Relaxed surfaces of CaTi2O5 (Pbam)

Miller indices refer to the conventional cell with roughly a = 7.6 Å, b = 8.5 Å, c = 5.9 Å. A slab's termination, or an adsorbate's site, needn't be the most stable one. Unless it was free, the lattice is the bulk crystal's, which may come from another functional.

A (111) slab (12 Ca, 60 O and 24 Ti atoms), relaxed in r2SCAN:
96
Lattice="9.5606 0 0 3.5845 9.7058 0 0 0 26.9924" pbc="T T F"
O 7.095 4.245 7.526
O 1.713 0.411 7.575
Ca 5.089 3.027 7.731
O 2.841 3.264 7.891
O 6.229 7.583 8.212
O 8.676 6.537 8.337
O 4.589 0.789 8.446
Ti 6.964 5.737 8.383
Ti 6.703 9.345 8.46
O 4.948 5.226 8.634
O 11.561 5.791 8.643
Ti 0.407 1.069 8.684
Ca 3.774 7.208 8.803
O 8.123 1.249 8.862
Ti 2.025 4.019 9.208
O 11.062 8.193 9.236
Ti 10.005 6.513 9.502
O 0.987 2.345 9.743
O 3.893 9.375 9.835
O 5.603 2.835 9.994
O 6.945 5.299 10.244
Ti 11.512 9.612 10.21
Ca 8.163 3.218 10.33
O 9.91 4.795 10.257
O 6.716 9.557 10.271
Ti 4.741 1.218 10.387
Ti 5.107 4.781 10.395
O 3.277 4.039 10.574
O 4.498 6.524 10.923
O 6.11 0.196 10.984
O 9.258 7.196 11.183
Ca 6.826 7.402 11.473
Ca 1.484 0.844 11.711
O 8.547 1.21 11.678
O 11.706 8.185 11.783
O 3.853 1.819 11.929
O 5.135 4.363 12.43
Ti 3.466 7.157 12.442
Ti 3.23 3.612 12.469
Ti 9.821 8.446 12.483
O 1.437 3.033 12.657
O 7.946 3.578 12.651
Ca 9.771 5.138 12.663
O 4.964 8.388 12.657
O 2.711 5.447 12.834
O 8.012 8.691 13.101
Ti 7.868 1.773 13.338
O 7.44 6.036 13.349
O 6.904 0.133 13.643
Ti 6.475 4.396 13.655
O 9.916 7.184 13.891
O 2.072 0.723 14.158
Ca 4.573 1.031 14.33
O 6.397 2.591 14.341
O 3.346 3.136 14.336
O 3.403 7.486 14.335
Ti 1.553 2.557 14.523
Ti 8.107 7.429 14.51
O 9.209 1.806 14.563
Ti 4.902 8.718 14.55
O 10.491 4.35 15.063
O 6.222 7.689 15.209
O 5.797 4.959 15.315
Ca 3.299 5.325 15.281
Ca 11.102 8.473 15.52
O 8.67 8.679 15.809
O 8.234 5.973 16.009
O 3.87 9.351 16.069
O 1.506 2.13 16.418
Ti 9.236 1.388 16.598
Ti 9.603 4.951 16.605
O 7.398 0.87 16.749
O 4.433 1.374 16.735
Ca 6.181 2.951 16.662
O 11.212 6.318 16.722
Ti 6.416 6.263 16.783
O 8.74 3.334 16.998
O 3.796 3.824 17.249
O 4.474 6.5 17.158
Ti 7.923 9.361 17.49
Ti 2.758 2.15 17.784
O 6.866 7.682 17.756
O 6.221 4.92 18.13
Ca 4.593 8.667 18.189
O 2.783 0.378 18.349
Ti 4.377 5.1 18.309
O 9.395 0.943 18.359
O 9.755 5.38 18.546
Ti 11.225 6.529 18.532
Ti 7.38 0.432 18.609
O 9.253 9.338 18.655
O 11.699 8.292 18.78
O 1.942 2.905 19.101
Ca 9.254 3.142 19.262
O 3.07 5.758 19.417
O 7.248 1.924 19.467

A (101) slab (12 Ca, 60 O and 24 Ti atoms), relaxed in r2SCAN:
96
Lattice="8.5312 0 0 0 9.5606 0 0 0 29.7519" pbc="T T F"
O 0.668 1.271 7.445
Ti 8.192 2.667 8.114
O 0.297 7.988 8.093
O 8.128 4.536 8.24
O 6.536 2.319 8.414
O 6.294 6.736 8.443
Ti 1.13 9.499 8.614
Ca 5.801 4.606 8.703
O 2.884 0.476 9.151
Ti 7.389 7.717 9.292
O 0.418 2.739 9.81
O 1.857 5.065 9.891
O 3.547 7.532 9.851
Ca 2.789 2.805 10.031
Ti 0.092 4.658 10.044
O 6.056 8.942 10.048
O 0.192 9.536 10.133
Ti 4.249 9.241 10.175
O 4.282 4.673 10.402
O 8.023 6.48 10.608
O 4.686 1.632 10.725
O 6.793 4.087 10.741
Ca 7.047 1.525 10.78
Ti 3.068 6.171 10.882
Ti 5.491 4.714 11.933
O 3.787 9.189 12.005
O 0.588 4.463 12.122
O 1.763 6.888 12.081
O 2.431 2.096 12.163
Ca 1.349 9.359 12.179
O 4.281 6.185 12.385
Ti 4.267 1.424 12.493
Ti 8.503 6.348 12.535
O 8.442 1.672 12.729
O 4.892 3.329 12.966
O 6.757 5.67 12.988
O 8.005 8.131 13.009
O 5.975 0.835 13.094
Ti 1.128 3.111 13.168
Ca 5.643 7.946 13.209
Ti 7.265 1.687 14.253
O 2.47 3.874 14.324
Ca 2.816 6.339 14.348
O 0.446 6.247 14.441
O 3.604 1.427 14.452
O 1.709 8.741 14.456
O 8.48 3.168 14.705
Ti 4.227 3.349 14.886
Ti 8.493 8.001 14.866
O 4.214 8.182 15.047
O 7.87 0.363 15.3
O 5.975 2.609 15.296
O 4.711 5.103 15.311
Ca 7.082 5.011 15.404
O 6.736 7.476 15.428
Ti 3 0.103 15.499
Ca 1.377 3.404 16.543
Ti 5.393 8.239 16.584
O 1.709 0.955 16.658
O 3.739 3.219 16.743
O 2.491 5.68 16.764
O 0.626 8.022 16.785
O 4.177 0.118 17.023
Ti 4.237 5.002 17.217
Ti 0.002 0.366 17.259
O 0.016 5.165 17.367
Ca 5.615 1.991 17.573
O 4.854 6.887 17.63
O 6.696 9.254 17.589
O 8.053 2.161 17.746
O 6.028 4.462 17.671
Ti 1.225 6.636 17.819
Ti 7.334 5.179 18.87
O 0.42 0.158 19.027
Ca 2.781 0.265 18.972
O 2.527 7.263 19.011
O 3.758 4.87 19.144
O 0.016 6.678 19.35
O 4.458 1.815 19.619
Ti 8.515 2.109 19.577
O 1.79 2.408 19.704
Ti 4.358 6.692 19.708
Ca 7.054 8.545 19.721
O 7.812 3.818 19.901
O 6.123 6.285 19.861
O 4.683 8.611 19.942
Ti 3.124 3.633 20.46
O 7.15 1.314 20.601
Ca 1.536 6.744 21.049
Ti 5.396 1.851 21.138
O 2.029 4.614 21.309
O 2.271 9.031 21.338
O 3.862 6.814 21.512
Ti 3.926 8.683 21.638
O 4.562 3.362 21.659
O 4.934 0.518 22.307

A (121) slab (16 Ca, 80 O and 32 Ti atoms), relaxed in r2SCAN:
128
Lattice="9.5606 0 0 -2.3915 12.5884 0 0 0 27.5031" pbc="T T F"
O -0.439 10.374 7.287
O 0.448 4.775 7.514
O 1.859 8.075 7.72
Ca 2.287 3.629 7.791
O 3.626 5.42 7.784
O 7.024 4.049 7.996
Ti 1.112 9.734 8.039
Ti 3.455 7.131 8.178
O 4.907 8.312 8.202
O 2.741 1.345 8.317
Ca 5.087 0.679 8.352
Ti 8.54 4.938 8.423
O 2.293 11.06 8.381
Ti -1.823 10.831 8.455
O 5.881 10.98 8.555
O 7.279 1.395 8.773
O 8.317 6.447 9.434
O 7.526 9.306 9.362
Ti 6.906 2.936 9.499
Ti 5.599 9.378 9.514
O 5.035 2.531 9.736
O -1.308 12.022 9.702
O 0.811 9.585 9.815
O 8.77 3.724 9.882
O 3.156 6.881 9.929
Ti 2.03 1.207 9.963
O 2.104 3.179 10.072
Ca 0.796 7.248 10.191
O 3.771 9.546 10.444
Ti 2.443 10.778 10.395
Ca 4.018 4.612 10.53
O 3.316 12.397 10.474
Ca 8.167 0.074 10.582
O 6.386 4.844 10.729
O 5.679 7.663 10.672
Ti 7.07 6.51 10.951
O 3.325 0.687 11.129
Ti 0.522 3.517 11.146
O 0.479 1.599 11.153
Ti 5.224 1.583 11.415
O 6.958 2.085 11.404
O 1.31 5.302 11.412
Ca -0.953 10.011 11.373
O 6.121 10.355 11.396
O -1.036 7.731 11.65
Ti 3.918 7.809 11.552
O 1.591 10.822 12.024
O 2.057 7.854 12.12
O 4.518 3.048 12.353
O 3.917 6.105 12.387
O -0.251 3.569 12.846
Ti 2.082 6.156 12.918
O 6.979 6.253 12.881
O -0.936 11.74 12.907
Ti 0.832 12.405 12.943
Ca 6.835 3.872 13.023
O 4.532 8.703 13.021
O 5.551 12.299 13.102
O 5.114 0.551 13.175
Ti 5.5 10.413 13.152
Ca 0.201 1.171 13.55
Ti -1.134 7.375 13.487
O 2.161 4.311 13.739
O -0.296 9.115 13.746
O 2.688 1.423 13.757
O 0.23 6.227 13.764
Ti 3.526 3.163 14.016
Ca 2.19 9.367 13.953
O 6.838 9.987 14.328
Ti 6.452 0.125 14.351
O 4.009 10.828 14.401
O 7.42 1.835 14.482
Ca 5.117 6.666 14.481
O 4.973 4.285 14.622
Ti 0.309 4.382 14.586
Ti -0.832 10.722 14.561
O 0.936 11.386 14.596
O 2.643 6.969 14.658
O 8.035 4.433 15.116
O 7.434 7.491 15.151
O 0.334 2.685 15.383
O -1.591 12.304 15.479
O 3.427 2.807 15.853
Ti 8.034 2.729 15.951
O 5.832 0.184 16.107
Ca 3.344 0.527 16.13
O 1.081 5.236 16.092
O 4.994 8.453 16.099
Ti 6.728 8.955 16.088
O 1.913 8.94 16.35
Ti 1.87 7.021 16.358
O -0.933 9.851 16.374
Ti 4.882 4.028 16.552
O 6.273 2.875 16.831
O 5.566 5.694 16.774
Ca 3.785 10.464 16.922
Ca 7.935 5.926 16.973
O 6.244 10.729 17.029
O 8.182 0.992 17.059
Ti 7.118 12.349 17.108
Ca 1.596 3.29 17.312
O 0.287 7.359 17.431
Ti 0.361 9.331 17.54
O 8.796 3.657 17.574
O 3.183 6.814 17.621
O 1.581 0.953 17.688
O 6.917 8.007 17.767
O 1.308 11.104 17.801
Ti 6.353 1.16 17.989
Ti 5.046 7.602 18.004
O 4.426 1.232 18.141
O 3.635 4.091 18.069
O 4.673 9.143 18.73
O 3.68 12.146 18.948
Ti 1.823 12.295 19.048
Ti 3.412 5.6 19.08
O -2.293 12.067 19.122
O -0.349 9.193 19.186
Ca 6.865 9.859 19.151
O 7.046 2.226 19.301
Ti 8.497 3.407 19.325
Ti 1.279 0.804 19.464
O 4.928 6.489 19.507
O 8.326 5.118 19.719
Ca 0.104 6.909 19.712
O 0.532 2.463 19.783
O 1.943 5.763 19.989
O 2.83 0.164 20.216

A (130) slab (16 Ca, 80 O and 32 Ti atoms), relaxed in r2SCAN with the first 48 atoms held:
128
Lattice="5.8541 0 0 0 24.228 0 0 0 25.6664" pbc="T T F"
Ti 2.927 16.444 11.002
Ca 0 4.114 11.125
Ca 0 0.065 11.155
O 2.927 10.454 11.332
Ti 2.927 12.26 11.389
O 0 7.833 11.536
Ti 1.409 9.11 11.502
Ti 4.445 9.11 11.502
O 0 10.387 11.469
Ti 1.409 21.224 11.502
Ti 4.445 21.224 11.502
Ti 2.927 5.96 11.615
O 2.927 7.766 11.673
Ca 0 18.155 11.85
Ca 0 14.106 11.88
Ti 2.927 1.776 12.003
O 1.526 16.062 12.246
O 4.328 16.062 12.246
O 0 22.163 12.369
O 2.927 22.123 12.517
O 1.681 0.533 12.833
O 4.173 0.533 12.833
O 1.526 5.428 12.803
O 4.328 5.428 12.803
O 1.681 12.647 12.833
O 4.173 12.647 12.833
O 1.526 19.867 12.864
O 4.328 19.867 12.864
O 2.927 3.172 13.15
O 0 3.132 13.297
O 1.526 9.233 13.421
O 4.328 9.233 13.421
Ti 2.927 23.519 13.664
Ca 0 7.139 13.817
Ca 0 11.189 13.786
O 2.927 17.529 13.993
O 0 17.462 14.131
Ti 2.927 19.335 14.051
Ti 1.409 4.071 14.164
Ti 4.445 4.071 14.164
O 0 14.908 14.197
Ti 1.409 16.185 14.164
Ti 4.445 16.185 14.164
Ti 2.927 13.034 14.277
O 2.927 14.84 14.335
Ca 0 1.002 14.511
Ca 0 21.18 14.542
Ti 2.927 8.851 14.664
O 2.182 10.061 7.541
O 4.678 5.844 7.713
O 2.936 13.712 7.679
O 3.452 22.152 7.807
O 0.016 12.941 8.013
O 2.308 6.963 8.059
O 4.149 19.122 8.117
O 1.297 19.359 8.233
Ca 5.427 20.949 8.327
O 3.001 3.368 8.39
Ti 2.802 8.736 8.431
Ti 3.304 5.4 8.601
O 2.975 0.815 8.658
O 0.057 0.925 8.669
Ti 4.436 13.912 8.749
Ca 5.731 17.619 8.672
O 0.038 3.372 8.809
Ti 1.468 13.959 8.758
Ti 4.459 2.107 8.897
Ti 1.465 2.196 8.901
Ca 0.319 10.779 8.907
O 5.846 15.2 9.031
Ti 2.999 23.139 9.111
Ca 0.211 6.864 9.214
Ti 2.746 19.018 9.241
O 4.395 9.038 9.437
O 1.423 8.909 9.654
O 2.9 15.091 9.749
O 1.482 22.686 10.125
O 1.767 5.419 10.231
O 4.278 5.58 10.227
O 1.522 12.795 10.188
O 4.348 12.875 10.249
O 1.621 17.659 10.21
O 4.118 17.719 10.309
O 4.379 22.786 10.27
O 2.936 20.457 10.472
O 5.831 20.323 10.613
O 1.543 2.139 10.723
O 4.351 2.12 10.723
O 1.503 23.174 14.943
O 4.311 23.156 14.944
O 0.023 4.972 15.053
O 2.918 4.838 15.195
O 1.475 2.509 15.396
O 1.736 7.576 15.357
O 1.506 12.419 15.418
O 1.576 19.715 15.439
O 4.087 19.876 15.435
O 4.372 2.609 15.541
O 4.234 7.636 15.457
O 4.332 12.5 15.479
O 2.954 10.204 15.918
O 4.431 16.386 16.012
O 1.459 16.257 16.23
Ti 3.108 6.276 16.425
Ca 5.643 18.43 16.452
Ti 2.855 2.156 16.556
O 0.008 10.094 16.635
Ca 5.535 14.516 16.76
Ti 4.389 23.099 16.766
Ti 1.395 23.188 16.77
Ti 4.386 11.336 16.908
Ti 1.418 11.382 16.917
O 5.816 21.922 16.857
O 5.797 0.142 16.997
O 2.88 0.252 17.008
Ca 0.123 7.675 16.995
Ti 2.551 19.894 17.065
Ti 3.052 16.559 17.235
Ca 0.427 4.346 17.339
O 2.853 21.927 17.276
O 4.557 5.936 17.433
O 1.705 6.173 17.55
O 3.546 18.331 17.607
O 5.838 12.353 17.653
O 2.402 3.142 17.86
O 2.918 11.583 17.988
O 1.176 19.451 17.954
O 3.673 15.233 18.125
